Relaxed surfaces of Zr8C4O3 (C2/m)

Miller indices refer to the conventional cell with roughly a = 9.2 Å, b = 9.2 Å, c = 6.5 Å, beta = 134.8°. A slab's termination, or an adsorbate's site, needn't be the most stable one. Unless it was free, the lattice is the bulk crystal's, which may come from another functional.

A (010) slab (12 C, 9 O and 24 Zr atoms), relaxed in PBEsol with the first 15 atoms held:
45
Lattice="6.51 0 0 -0.0119 6.5319 0 0 0 26.6215" pbc="T T F"
Zr 0 0 12.128
Zr -0.006 3.266 12.12
C 1.625 1.633 12.191
O 4.88 1.633 12.191
O 1.619 4.899 12.191
C 4.874 4.899 12.191
Zr 3.255 0 12.261
Zr 3.249 3.266 12.253
C 3.255 0 14.501
Zr 1.652 1.652 14.501
Zr 4.799 1.651 14.501
O -0.006 3.266 14.501
C 3.249 3.266 14.501
Zr 1.699 4.881 14.501
Zr 4.846 4.88 14.501
C 1.647 1.625 7.44
C 4.851 4.907 7.44
O 4.896 1.614 7.592
O 1.602 4.918 7.592
Zr 0 0 7.676
Zr 3.255 0 7.736
Zr -0.006 3.266 7.692
Zr 3.249 3.266 7.699
C 0 0 9.886
O 3.255 0 9.91
Zr 1.603 1.635 9.891
Zr 4.947 1.615 9.885
C -0.006 3.266 9.882
Zr 1.551 4.917 9.885
Zr 4.895 4.896 9.891
Zr 3.255 0 16.75
Zr 3.249 3.266 16.746
Zr 0 0 16.82
C 1.623 1.635 16.844
O 4.877 1.632 16.801
Zr -0.006 3.266 16.822
O 1.621 4.9 16.801
C 4.876 4.897 16.844
Zr 1.578 1.606 19.031
Zr 4.976 1.592 18.993
Zr 1.522 4.94 18.993
Zr 4.92 4.926 19.031
C 0 0 19.129
O 3.255 0 19.202
C -0.006 3.266 19.169

A (001) slab (12 C, 9 O and 24 Zr atoms), relaxed in PBEsol with the first 15 atoms held:
45
Lattice="6.5247 0 0 -0.0194 6.5247 0 0 0 26.6136" pbc="T T F"
Zr 0.036 0.036 12.115
Zr 3.218 0.055 12.185
C 1.632 1.637 12.185
O 4.894 1.637 12.185
Zr 0.046 3.218 12.185
O 1.622 4.899 12.185
O 4.884 4.899 12.185
Zr 3.227 3.237 12.255
C 3.273 0.011 14.493
Zr 1.661 1.666 14.487
Zr 4.855 1.686 14.493
C 0.001 3.273 14.493
C 3.264 3.273 14.493
Zr 1.672 4.86 14.493
Zr 4.867 4.881 14.498
O 1.611 1.616 7.419
O 4.91 1.618 7.535
O 1.604 4.914 7.535
C 4.869 4.883 7.48
Zr 3.29 3.3 7.688
Zr 6.47 3.294 7.718
Zr 3.275 6.48 7.718
Zr 6.456 6.476 7.713
C 0 0 9.9
Zr 1.615 1.62 9.889
Zr 4.915 1.601 9.877
C 6.509 3.265 9.886
Zr 1.587 4.92 9.877
Zr 4.884 4.898 9.908
C 3.246 6.519 9.886
Zr 3.311 3.321 16.731
O 4.899 1.651 16.804
Zr 6.484 3.327 16.789
O 1.637 4.904 16.804
C 4.894 4.908 16.811
Zr 3.308 6.494 16.789
Zr 6.49 6.509 16.814
O 1.64 1.645 16.852
Zr 1.603 1.608 19.006
Zr 4.965 1.592 18.999
Zr 1.577 4.97 18.999
Zr 4.937 4.952 19.043
C 0.026 0.026 19.111
C 3.272 0.038 19.166
C 0.028 3.272 19.166

A (20-1) slab (12 C, 9 O and 24 Zr atoms), relaxed in PBEsol with the first 15 atoms held:
45
Lattice="6.5306 0 0 -0.0075 6.5306 0 0 0 26.594" pbc="T T F"
Zr 3.199 0.033 12.14
C 1.614 1.616 12.14
C 4.88 1.616 12.14
Zr 0.03 3.199 12.14
Zr 3.241 3.245 12.107
C 1.611 4.882 12.14
O 4.876 4.882 12.14
Zr 6.511 6.518 12.173
Zr 1.56 1.561 14.399
Zr 4.918 1.567 14.443
O 6.505 3.243 14.443
Zr 1.561 4.92 14.443
O 3.236 6.509 14.443
C 6.501 6.509 14.443
Zr 4.92 4.925 14.487
O 1.619 1.621 7.531
C 4.901 1.617 7.48
C 1.611 4.903 7.48
C 4.891 4.897 7.502
Zr 3.262 3.266 7.599
Zr 6.473 3.307 7.648
Zr 3.3 6.477 7.648
Zr 6.507 6.514 7.602
Zr 4.853 1.662 9.849
C 3.251 3.255 9.829
O 6.524 3.253 9.846
Zr 4.836 4.842 9.837
Zr 1.656 4.855 9.849
O 3.245 6.528 9.846
Zr 1.672 1.674 9.878
Zr 3.247 3.25 16.732
Zr 6.464 3.278 16.738
C 4.867 4.873 16.745
Zr 3.27 6.468 16.738
Zr 6.483 6.49 16.691
O 1.612 1.613 16.756
C 4.871 1.609 16.775
C 1.603 4.873 16.775
Zr 1.671 1.673 18.906
Zr 4.818 1.655 18.945
Zr 1.65 4.82 18.945
Zr 4.805 4.811 18.929
C 3.231 3.234 19.077
O 6.507 3.238 19.067
O 3.231 6.511 19.067
